Relaxed structures: Fm-3m CaF2(110) on Amm2 BaTiO3(010)

1 cell of CaF2(110) on 1 of BaTiO3(010), with [1-10] along [100]; the film is strained by +4.7% and +3.5% in the plane and −3.5% along its normal. The learned potential PET-MAD placed the film on the substrate, for up to three pairs of terminations. DFT then relaxed up to 6 Å on each side of the interface, with the rest of the substrate held and the rest of the film rigid, and the same atoms of each slab alone.

The interface (7 Ba, 10 Ca, 20 F, 21 O and 7 Ti atoms), relaxed in r2SCAN+rVV10:
65
Lattice="3.9716 0 0 0 5.6833 0 0 0 51.2" pbc="T T F"
O 1.984 1.417 6.582
Ba 0.003 0.006 7.642
O 3.967 3.015 7.739
Ti 1.995 2.628 7.825
O 1.982 4.432 9.126
O 1.986 1.513 9.245
O 3.968 0.065 10.575
Ba 0.003 2.854 10.625
Ti 1.992 5.599 10.571
O 1.986 1.513 12.035
O 1.986 4.354 11.988
Ba 0 0.007 13.429
Ti 1.986 2.783 13.429
O 0 2.919 13.429
O 1.986 1.513 14.823
O 1.986 4.354 14.869
O 0 0.078 16.263
Ba 0 2.849 16.263
Ti 1.986 5.625 16.263
O 1.986 1.513 17.703
O 1.986 4.354 17.657
Ba 0 0.007 19.097
Ti 1.986 2.783 19.097
O 0 2.919 19.097
O 1.993 1.519 20.465
O 1.998 4.344 20.6
O 0.053 0.072 21.944
Ba 3.952 2.872 21.859
Ti 1.897 5.623 21.999
O 1.999 1.568 23.22
O 2.023 4.509 23.513
Ti 1.935 2.753 24.534
O 0.045 3.027 24.662
Ba 0.007 0.061 25.334
O 2.02 1.636 25.954
F 0.035 3.959 27.725
F 0.034 1.151 28.004
Ca 2.021 2.423 28.045
Ca 0.035 5.298 29.716
F 2.021 0.983 29.822
F 2.021 3.908 29.768
F 0.036 1.062 31.628
Ca 2.021 2.453 31.646
F 0.036 3.856 31.61
F 2.021 1.014 33.477
F 2.022 3.904 33.476
Ca 0.035 5.3 33.477
F 0.036 1.062 35.327
Ca 2.021 2.458 35.328
F 0.036 3.855 35.328
F 2.021 1.014 37.179
F 2.022 3.904 37.178
Ca 0.035 5.3 37.179
F 0.036 1.062 39.029
Ca 2.021 2.458 39.029
F 0.036 3.855 39.03
Ca 0.036 5.3 40.847
F 2.024 1.017 40.89
F 2.025 3.901 40.891
F 0.035 1.071 42.707
F 0.034 3.849 42.709
Ca 2.019 2.459 42.833
Ca 0.037 5.301 44.412
F 2.026 0.92 44.594
F 2.025 3.999 44.6

The strained slab of Fm-3m CaF2(110) alone (10 Ca and 20 F atoms), relaxed in r2SCAN+rVV10:
30
Lattice="3.9716 0 0 0 5.6833 0 0 0 30.24" pbc="T T F"
F 0.038 1.179 6.795
F 0.038 3.783 6.795
Ca 2.023 2.481 6.961
Ca 0.037 5.322 8.548
F 2.023 1.028 8.663
F 2.023 3.933 8.664
F 0.036 1.082 10.484
Ca 2.021 2.48 10.524
F 0.037 3.88 10.484
F 2.022 1.035 12.344
F 2.022 3.925 12.344
Ca 0.035 5.321 12.344
F 0.036 1.083 14.195
Ca 2.021 2.48 14.195
F 0.036 3.877 14.195
F 2.022 1.035 16.046
F 2.022 3.925 16.045
Ca 0.035 5.321 16.046
F 0.036 1.083 17.896
Ca 2.021 2.48 17.897
F 0.036 3.877 17.897
Ca 0.037 5.322 19.714
F 2.025 1.038 19.757
F 2.025 3.922 19.758
F 0.035 1.092 21.574
F 0.035 3.87 21.576
Ca 2.02 2.481 21.7
Ca 0.038 5.322 23.279
F 2.026 0.941 23.461
F 2.026 4.021 23.467
